Relaxed crystal structures

PrMgNi4 (F-43m), relaxed in r2SCAN:
{"group": "F-43m", "cell": {"a": 7.058}, "sites": [["Pr", "4a", 0, 0, 0], ["Mg", "4c", 0.25, 0.25, 0.25], ["Ni", "16e", 0.6231, 0.6231, 0.6231]]}

PrMgCo4 (F-43m), relaxed in r2SCAN:
{"group": "F-43m", "cell": {"a": 7.133}, "sites": [["Pr", "4a", 0, 0, 0], ["Mg", "4c", 0.25, 0.25, 0.25], ["Co", "16e", 0.625, 0.625, 0.625]]}

PrCo4B (P6/mmm), relaxed in r2SCAN:
{"group": "P6/mmm", "cell": {"a": 5.142, "c": 6.806}, "sites": [["Pr", "1a", 0, 0, 0], ["Pr", "1b", 0, 0, 0.5], ["Co", "2c", "1/3", "2/3", 0], ["Co", "6i", 0.5, 0, 0.2851], ["B", "2d", "1/3", "2/3", 0.5]]}

PrMnB4 (Pbam), relaxed in r2SCAN:
{"group": "Pbam", "cell": {"a": 6.089, "b": 11.821, "c": 3.568}, "sites": [["Pr", "4g", 0.1249, 0.1515, 0], ["Mn", "4g", 0.131, 0.4149, 0], ["B", "4h", 0.2789, 0.3175, 0.5], ["B", "4h", 0.3578, 0.4668, 0.5], ["B", "4h", 0.3893, 0.0453, 0.5], ["B", "4h", 0.4785, 0.1872, 0.5]]}

PrFeB4 (Pbam), relaxed in r2SCAN:
{"group": "Pbam", "cell": {"a": 6.052, "b": 11.726, "c": 3.578}, "sites": [["Pr", "4g", 0.1248, 0.1508, 0], ["Fe", "4g", 0.1239, 0.4188, 0], ["B", "4h", 0.2744, 0.3193, 0.5], ["B", "4h", 0.357, 0.4667, 0.5], ["B", "4h", 0.3887, 0.0452, 0.5], ["B", "4h", 0.4779, 0.187, 0.5]]}

PrMnB4 (I4/mmm), relaxed in r2SCAN:
{"group": "I4/mmm", "cell": {"a": 7.804, "c": 8.791}, "sites": [["Pr", "4d", 0, 0.5, 0.25], ["Pr", "4e", 0, 0, 0.3035], ["Mn", "8i", 0.2194, 0, 0], ["B", "16l", 0.2253, 0.3865, 0], ["B", "16m", 0.2339, 0.2339, 0.1517]]}

PrFeB4 (I4/mmm), relaxed in r2SCAN:
{"group": "I4/mmm", "cell": {"a": 7.729, "c": 8.763}, "sites": [["Pr", "4d", 0, 0.5, 0.25], ["Pr", "4e", 0, 0, 0.3014], ["Fe", "8i", 0.2148, 0, 0], ["B", "16l", 0.2216, 0.3858, 0], ["B", "16m", 0.2336, 0.2336, 0.1513]]}

PrCoB4 (I4/mmm), relaxed in r2SCAN:
{"group": "I4/mmm", "cell": {"a": 7.695, "c": 8.633}, "sites": [["Pr", "4d", 0, 0.5, 0.25], ["Pr", "4e", 0, 0, 0.2937], ["Co", "8i", 0.2232, 0, 0], ["B", "16l", 0.2213, 0.3863, 0], ["B", "16m", 0.2319, 0.2319, 0.149]]}

PrMnNi4 (F-43m), relaxed in r2SCAN:
{"group": "F-43m", "cell": {"a": 7.006}, "sites": [["Pr", "4a", 0, 0, 0], ["Mn", "4c", 0.25, 0.25, 0.25], ["Ni", "16e", 0.6232, 0.6232, 0.6232]]}

PrMnNi4 (Cmmm), relaxed in r2SCAN:
{"group": "Cmmm", "cell": {"a": 5.03, "b": 8.679, "c": 4.015}, "sites": [["Pr", "2a", 0, 0, 0], ["Mn", "2c", 0.5, 0, 0.5], ["Ni", "4f", 0.25, 0.25, 0.5], ["Ni", "4i", 0, 0.3244, 0]]}
